Relaxed structures from a DFT study of Hf(N(CH3)2)3Cp(NH) adsorbed on Hf/N-terminated HfN(100)

They can include metastable forms and reference structures, such as a clean host or a free molecule. Learned potentials proposed many of the starting structures, and made any amorphous part.

A slab (C11H24Hf61N64), relaxed in rev-vdW-DF2 with the first 60 atoms held:
160
Lattice="13.205 0 0 -6.2141 11.6514 0 0 0 27.5" pbc="T T F"
N 0.01 0 6
Hf 8.166 0.388 6
N 3.117 0.777 6
Hf 11.273 1.165 6
N 6.224 1.554 6
Hf 1.175 1.942 6
N 9.331 2.33 6
Hf 4.282 2.719 6
N -0.767 3.107 6
Hf 7.389 3.495 6
N 2.34 3.884 6
Hf 10.496 4.272 6
N 5.447 4.661 6
Hf 0.398 5.049 6
N 8.554 5.437 6
Hf 3.505 5.826 6
N -1.544 6.214 6
Hf 6.613 6.603 6
N 1.563 6.991 6
Hf -3.485 7.379 6
N 4.671 7.768 6
Hf -0.378 8.156 6
N 7.778 8.544 6
Hf 2.729 8.933 6
N -2.32 9.321 6
Hf 5.836 9.71 6
N 0.787 10.098 6
Hf -4.262 10.486 6
N 3.894 10.875 6
Hf -1.155 11.263 6
Hf 0.01 0 8.265
N 8.166 0.388 8.265
Hf 3.117 0.777 8.265
N 11.273 1.165 8.265
Hf 6.224 1.554 8.265
N 1.175 1.942 8.265
Hf 9.331 2.33 8.265
N 4.282 2.719 8.265
Hf -0.767 3.107 8.265
N 7.389 3.495 8.265
Hf 2.34 3.884 8.265
N 10.496 4.272 8.265
Hf 5.447 4.661 8.265
N 0.398 5.049 8.265
Hf 8.554 5.437 8.265
N 3.505 5.826 8.265
Hf -1.544 6.214 8.265
N 6.613 6.603 8.265
Hf 1.563 6.991 8.265
N -3.485 7.379 8.265
Hf 4.671 7.768 8.265
N -0.378 8.156 8.265
Hf 7.778 8.544 8.265
N 2.729 8.933 8.265
Hf -2.32 9.321 8.265
N 5.836 9.71 8.265
Hf 0.787 10.098 8.265
N -4.262 10.486 8.265
Hf 3.894 10.875 8.265
N -1.155 11.263 8.265
Hf 8.169 0.352 10.523
Hf 11.259 1.146 10.525
Hf 1.178 1.941 10.525
Hf 4.278 2.72 10.527
Hf 7.389 3.495 10.529
Hf 10.493 4.275 10.525
Hf 0.41 5.071 10.514
Hf 3.497 5.862 10.541
Hf 6.594 6.612 10.523
Hf -3.485 7.378 10.53
Hf -0.342 8.168 10.526
Hf 5.802 9.699 10.534
Hf -4.264 10.488 10.529
Hf -1.133 11.249 10.532
N 3.126 0.771 10.566
N 6.229 1.546 10.57
N 9.326 2.318 10.561
N -0.767 3.11 10.567
N 2.341 3.897 10.557
N 5.44 4.668 10.566
N 8.545 5.442 10.562
N -1.532 6.223 10.562
N 1.565 6.997 10.586
N 4.668 7.769 10.584
N 7.768 8.547 10.556
Hf 2.727 8.936 10.605
N -2.31 9.318 10.57
N 0.79 10.095 10.585
N 3.889 10.871 10.565
N 6.991 11.644 10.558
Hf 0.022 0.006 12.7
Hf 3.113 0.778 12.715
Hf 6.218 1.566 12.708
Hf 9.326 2.347 12.706
Hf -0.77 3.106 12.699
Hf 2.342 3.866 12.7
Hf 5.449 4.646 12.713
Hf 8.557 5.435 12.707
Hf -1.566 6.209 12.71
Hf 7.793 8.545 12.701
Hf -2.336 9.32 12.708
N 8.158 0.41 12.769
N 11.275 1.18 12.805
N 0.384 5.032 12.772
N 3.507 5.811 12.83
N 6.63 6.589 12.798
N -0.398 8.152 12.769
N 5.849 9.721 12.803
Hf 3.904 10.903 12.841
N -1.163 11.266 12.843
N 1.17 1.947 12.862
N 4.28 2.715 12.864
N 7.388 3.494 12.864
N 10.5 4.269 12.861
Hf 1.551 6.96 12.889
N -3.488 7.379 12.868
Hf 4.703 7.757 12.887
N -4.263 10.49 12.864
Hf 0.768 10.107 12.965
N 2.753 8.92 13.103
H 6.659 9.02 15.017
N 0.999 9.983 15.049
H 2.461 4.959 15.143
H -0.839 6.295 15.08
N 1.257 6.736 15.107
N 4.963 7.721 15.133
H 9.743 1.552 15.171
N 3.856 11.092 15.162
H 8.253 0.531 15.317
H 11.806 0.663 15.269
H 0.709 4.696 15.346
H 5.51 5.658 15.281
H -0.404 8.033 15.348
H 5.911 10.556 15.255
H 7.031 7.309 15.391
H 3.777 6.023 15.536
Hf 2.74 9.079 15.532
C 9.304 0.616 15.607
C 1.545 5.384 15.594
C -0.099 7.005 15.564
C 6.303 8.132 15.564
C 5.234 11.327 15.629
C 4.782 6.395 15.716
H 0.312 10.34 15.716
H -0.226 6.796 16.646
H 6.361 8.38 16.644
H 9.368 0.758 16.704
H 1.674 5.333 16.695
H 5.322 11.347 16.73
H 4.973 6.378 16.808
H 2.558 6.757 17.714
C 2.599 7.841 17.744
H 0.445 8.447 17.668
C 1.49 8.725 17.734
C 1.982 10.046 17.825
H 1.385 10.955 17.821
H 4.792 8.248 17.917
C 3.776 8.623 17.852
C 3.39 9.981 17.907
H 4.058 10.828 18.026

A slab (C11H24Hf61N64), relaxed in rev-vdW-DF2 with the first 60 atoms held:
160
Lattice="13.205 0 0 -6.2141 11.6514 0 0 0 27.5" pbc="T T F"
N 0.01 0 6
Hf 8.166 0.388 6
N 3.117 0.777 6
Hf 11.273 1.165 6
N 6.224 1.554 6
Hf 1.175 1.942 6
N 9.331 2.33 6
Hf 4.282 2.719 6
N -0.767 3.107 6
Hf 7.389 3.495 6
N 2.34 3.884 6
Hf 10.496 4.272 6
N 5.447 4.661 6
Hf 0.398 5.049 6
N 8.554 5.437 6
Hf 3.505 5.826 6
N -1.544 6.214 6
Hf 6.613 6.603 6
N 1.563 6.991 6
Hf -3.485 7.379 6
N 4.671 7.768 6
Hf -0.378 8.156 6
N 7.778 8.544 6
Hf 2.729 8.933 6
N -2.32 9.321 6
Hf 5.836 9.71 6
N 0.787 10.098 6
Hf -4.262 10.486 6
N 3.894 10.875 6
Hf -1.155 11.263 6
Hf 0.01 0 8.265
N 8.166 0.388 8.265
Hf 3.117 0.777 8.265
N 11.273 1.165 8.265
Hf 6.224 1.554 8.265
N 1.175 1.942 8.265
Hf 9.331 2.33 8.265
N 4.282 2.719 8.265
Hf -0.767 3.107 8.265
N 7.389 3.495 8.265
Hf 2.34 3.884 8.265
N 10.496 4.272 8.265
Hf 5.447 4.661 8.265
N 0.398 5.049 8.265
Hf 8.554 5.437 8.265
N 3.505 5.826 8.265
Hf -1.544 6.214 8.265
N 6.613 6.603 8.265
Hf 1.563 6.991 8.265
N -3.485 7.379 8.265
Hf 4.671 7.768 8.265
N -0.378 8.156 8.265
Hf 7.778 8.544 8.265
N 2.729 8.933 8.265
Hf -2.32 9.321 8.265
N 5.836 9.71 8.265
Hf 0.787 10.098 8.265
N -4.262 10.486 8.265
Hf 3.894 10.875 8.265
N -1.155 11.263 8.265
Hf 8.201 0.394 10.523
Hf 1.152 1.935 10.531
Hf 4.272 2.714 10.532
Hf 7.405 3.48 10.525
Hf 10.503 4.239 10.513
Hf 0.389 5.03 10.527
Hf 3.506 5.827 10.527
Hf 6.604 6.601 10.522
Hf -3.478 7.373 10.524
Hf -0.374 8.155 10.524
Hf 2.747 8.954 10.537
Hf 5.825 9.741 10.537
Hf -4.27 10.501 10.511
Hf -1.158 11.264 10.535
N 0.008 0.004 10.595
N 3.109 0.78 10.58
Hf 11.27 1.168 10.645
N 6.231 1.548 10.577
N 9.326 2.331 10.563
N -0.768 3.103 10.568
N 2.332 3.879 10.567
N 5.45 4.652 10.569
N 8.558 5.428 10.567
N -1.543 6.2 10.562
N 1.567 6.992 10.572
N 4.673 7.778 10.564
N 7.775 8.551 10.559
N -2.324 9.323 10.558
N 0.796 10.106 10.572
N 3.899 10.883 10.582
Hf 6.205 1.55 12.712
Hf 2.348 3.886 12.715
Hf 5.442 4.663 12.714
Hf 8.548 5.447 12.7
Hf -1.542 6.227 12.708
Hf 1.568 6.992 12.709
Hf 4.676 7.759 12.713
Hf 7.786 8.514 12.689
Hf -2.314 9.307 12.699
Hf 0.779 10.089 12.714
N -4.234 10.448 12.729
N 8.145 0.377 12.778
Hf 3.113 0.773 12.765
N 1.187 1.954 12.798
N 7.364 3.506 12.819
N 10.49 4.3 12.752
N 0.406 5.065 12.809
N 2.728 8.928 12.839
N 5.859 9.693 12.826
Hf -6.148 11.642 12.839
Hf 9.304 2.351 12.925
N 4.28 2.719 12.863
Hf -0.761 3.128 12.855
N 3.502 5.829 12.861
N 6.611 6.596 12.857
N -3.484 7.371 12.86
N -0.37 8.152 12.86
Hf 3.905 10.862 12.887
N -1.156 11.254 12.866
N 11.284 1.175 13.031
H 7.667 10.25 14.847
N 9.391 2.321 15.013
H -3.054 11.275 14.954
N -0.835 3.295 15.135
H -0.994 5.429 15.209
N 3.913 10.882 15.201
H 1.115 2.467 15.34
H 1.057 4.269 15.3
H 10.646 4.521 15.32
C -5.284 11.2 15.33
H 8.204 0.112 15.406
Hf 11.08 1.363 15.429
H 4.038 8.755 15.393
H 5.613 9.608 15.393
C 2.282 0.02 15.481
H 2.004 9.961 15.5
C -1.504 4.512 15.614
H 8.676 2.64 15.671
C 0.54 3.344 15.656
C 4.572 9.677 15.729
C 2.55 10.895 15.773
C 0.206 0.022 16.464
C 2.349 0.774 16.665
H -1.433 4.606 16.714
H 0.553 3.383 16.761
H 4.552 9.648 16.837
H 6.227 11.286 16.768
H 2.576 10.94 16.878
H 3.235 1.282 17.045
C 1.074 0.771 17.273
H 9.865 3.453 17.298
N 10.716 1.514 17.487
C 10.027 2.67 18.047
H 0.802 1.287 18.192
H 5.128 11.264 18.233
H 9.038 2.387 18.468
C 10.894 0.556 18.566
H 10.607 3.121 18.88
H 9.92 0.302 19.037
H 11.538 0.961 19.374
